Relaxed crystal structures

GeSb12O20 (I23), relaxed in HSE06:
{"group": "I23", "cell": {"a": 9.97}, "sites": [["Sb", "24f", 0.0236, 0.1746, 0.681], ["Ge", "2a", 0, 0, 0], ["O", "8c", 0.1024, 0.1024, 0.1024], ["O", "8c", 0.3088, 0.3088, 0.3088], ["O", "24f", 0.019, 0.3589, 0.2662]]}

Tl12GeO4(TeO3)4 (I-43m), relaxed in HSE06:
{"group": "I-43m", "cell": {"a": 11.38}, "sites": [["Tl", "24g", 0.1045, 0.1045, 0.342], ["Ge", "2a", 0, 0, 0], ["Te", "8c", 0.3211, 0.3211, 0.3211], ["O", "8c", 0.0916, 0.0916, 0.0916], ["O", "24g", 0.1681, 0.1681, 0.6577]]}

Cu12Si5O16 (I23), relaxed in HSE06:
{"group": "I23", "cell": {"a": 10.51}, "sites": [["Cu", "24f", 0.1911, 0.1956, 0.4601], ["Si", "2a", 0, 0, 0], ["O", "8c", 0.088, 0.088, 0.088], ["Si", "8c", 0.1764, 0.1764, 0.1764], ["O", "24f", 0.2039, 0.1038, 0.3108]]}

Cu12Ti5O16 (I23), relaxed in HSE06:
{"group": "I23", "cell": {"a": 11.033}, "sites": [["Cu", "24f", 0.1899, 0.1891, 0.4722], ["Ti", "2a", 0, 0, 0], ["O", "8c", 0.0941, 0.0941, 0.0941], ["Ti", "8c", 0.1888, 0.1888, 0.1888], ["O", "24f", 0.2217, 0.1104, 0.33]]}

Cu12Ti4SiO16 (I23), relaxed in HSE06:
{"group": "I23", "cell": {"a": 10.893}, "sites": [["Cu", "24f", 0.188, 0.1907, 0.4673], ["Si", "2a", 0, 0, 0], ["O", "8c", 0.0857, 0.0857, 0.0857], ["Ti", "8c", 0.1814, 0.1814, 0.1814], ["O", "24f", 0.2129, 0.104, 0.3257]]}

Tl12Ti5O16 (I23), relaxed in r2SCAN:
{"group": "I23", "cell": {"a": 11.624}, "sites": [["Tl", "24f", 0.0497, 0.8544, 0.3568], ["Ti", "2a", 0, 0, 0], ["O", "8c", 0.0893, 0.0893, 0.0893], ["Ti", "8c", 0.1815, 0.1815, 0.1815], ["O", "24f", 0.2552, 0.0885, 0.2821]]}

Cu12Ti5O16 (I23), relaxed in r2SCAN:
{"group": "I23", "cell": {"a": 10.601}, "sites": [["Cu", "24f", 0.131, 0.2326, 0.4981], ["Ti", "2a", 0, 0, 0], ["O", "8c", 0.0978, 0.0978, 0.0978], ["Ti", "8c", 0.196, 0.196, 0.196], ["O", "24f", 0.1738, 0.1424, 0.3595]]}
